Relaxed structures: R-3m AgScO2(01-12) on Fm-3m CsH(100)

2 cells of AgScO2(01-12) on 2 of CsH(100), with [01-1-1] along [001]; the film is strained by −1.3% and −2.3% in the plane and +1.8% along its normal. The learned potential PET-MAD placed the film on the substrate, for up to three pairs of terminations. DFT then relaxed up to 6 Å on each side of the interface, with the rest of the substrate held and the rest of the film rigid, and the same atoms of each slab alone.

The interface (14 Ag, 12 Cs, 12 H, 28 O and 14 Sc atoms), relaxed in r2SCAN+rVV10:
80
Lattice="4.4652 4.4652 0 -4.4652 4.4652 0 0 0 50.4" pbc="T T F"
Cs -2.233 6.696 7.298
Cs 2.232 6.696 7.298
H -0.005 4.459 7.363
H -0.005 8.924 7.363
H 2.224 2.231 10.438
H 2.224 6.696 10.438
Cs -4.454 4.474 10.452
Cs 0.012 4.474 10.452
H 0 0 13.618
Cs -2.233 2.233 13.618
Cs 2.233 2.233 13.618
H 0 4.465 13.618
Cs 0 0 16.775
H -2.233 2.233 16.775
H 2.233 2.233 16.775
Cs 0 4.465 16.775
Cs 2.295 2.306 19.858
H -0.034 4.441 19.949
H 0.082 0.092 20.019
Cs 2.209 6.684 19.954
H 2.524 2.53 22.769
Cs 0.23 0.236 23.187
Cs 0.035 4.507 23.316
H 2.151 6.621 24.27
O 0.242 2.494 25.693
O -1.975 4.711 25.694
Sc -1.721 2.748 26.208
Sc 0.7 0.704 26.515
Ag 1.65 3.811 26.452
Ag -0.658 6.119 26.453
O 3.073 5.219 26.958
O 0.75 7.542 26.958
O -1.362 3.107 28.339
O 0.915 0.919 28.479
Sc -1.115 1.154 29.009
Sc -3.315 3.354 29.01
Ag 0.012 4.48 29.024
Ag 2.285 2.288 29.107
O 3.66 3.664 29.689
O 1.397 5.866 29.682
O -0.698 1.547 31.08
O -2.93 3.78 31.08
Ag 0.677 2.908 31.714
Ag -1.556 5.14 31.714
Sc 1.796 6.255 31.713
Sc -0.437 8.487 31.713
O 2.056 4.264 32.346
O -0.177 6.497 32.346
O 4.336 4.348 33.783
O 2.103 6.581 33.783
Ag -0.987 3.476 34.416
Sc 2.365 4.591 34.416
Ag -3.22 5.709 34.416
Sc 0.132 6.824 34.416
O 0.392 4.833 35.048
O -1.841 7.066 35.048
O 2.672 4.917 36.486
O 0.44 7.15 36.486
Ag -0.418 1.813 37.119
Ag -2.651 4.045 37.119
Sc 0.701 5.16 37.119
Sc -1.532 7.392 37.119
O 0.961 3.169 37.751
O -1.272 5.402 37.751
O 1.073 5.523 39.142
O -1.16 7.755 39.142
Ag -2.014 2.436 39.753
Sc 1.362 3.58 39.82
Ag -4.247 4.668 39.753
Sc -0.871 5.812 39.82
O -0.641 3.809 40.404
O -2.873 6.041 40.404
O 1.665 3.882 41.882
O -0.567 6.114 41.882
Sc -0.417 4.031 42.408
Ag 3.07 5.293 42.421
Sc -2.65 6.263 42.408
Ag 0.837 7.526 42.421
O -0.021 2.196 43.089
O -2.253 4.429 43.089

The strained slab of R-3m AgScO2(01-12) alone (14 Ag, 28 O and 14 Sc atoms), relaxed in r2SCAN+rVV10:
56
Lattice="4.4652 4.4652 0 -4.4652 4.4652 0 0 0 30.72" pbc="T T F"
O 0.27 2.506 6.692
O -1.962 4.739 6.692
Sc 0.663 0.666 7.358
Sc -1.57 2.899 7.358
Ag 1.635 3.871 7.377
Ag -0.598 6.104 7.378
O 3.043 5.279 7.889
O 0.81 7.512 7.889
O 0.891 0.894 9.363
O -1.341 3.126 9.363
Sc -1.113 1.122 9.952
Ag 2.263 2.264 10.017
Sc -3.345 3.356 9.952
Ag 0.031 4.497 10.016
O 3.642 3.644 10.627
O 1.41 5.877 10.627
O -0.708 1.535 12.025
O -2.94 3.768 12.025
Ag 0.667 2.896 12.658
Ag -1.566 5.129 12.658
Sc 1.786 6.243 12.658
Sc -0.447 8.476 12.658
O 2.046 4.253 13.29
O -0.187 6.485 13.29
O 4.326 4.337 14.727
O 2.094 6.569 14.727
Ag -0.997 3.465 15.36
Sc 2.355 4.579 15.36
Ag -3.229 5.697 15.36
Sc 0.122 6.812 15.36
O 0.382 4.822 15.992
O -1.851 7.054 15.992
O 2.662 4.905 17.43
O 0.43 7.138 17.43
Ag -0.428 1.801 18.063
Ag -2.661 4.034 18.063
Sc 0.691 5.148 18.063
Sc -1.542 7.381 18.063
O 0.951 3.158 18.695
O -1.282 5.39 18.695
O 1.063 5.511 20.086
O -1.169 7.744 20.086
Ag -2.024 2.424 20.698
Ag -4.257 4.657 20.698
Sc 1.352 3.568 20.765
Sc -0.88 5.8 20.765
O -0.65 3.797 21.349
O -2.883 6.029 21.349
O 1.655 3.87 22.826
O -0.577 6.103 22.826
Sc -0.427 4.019 23.353
Ag 3.06 5.282 23.365
Sc -2.66 6.252 23.353
Ag 0.828 7.514 23.365
O -0.03 2.184 24.033
O -2.263 4.417 24.033
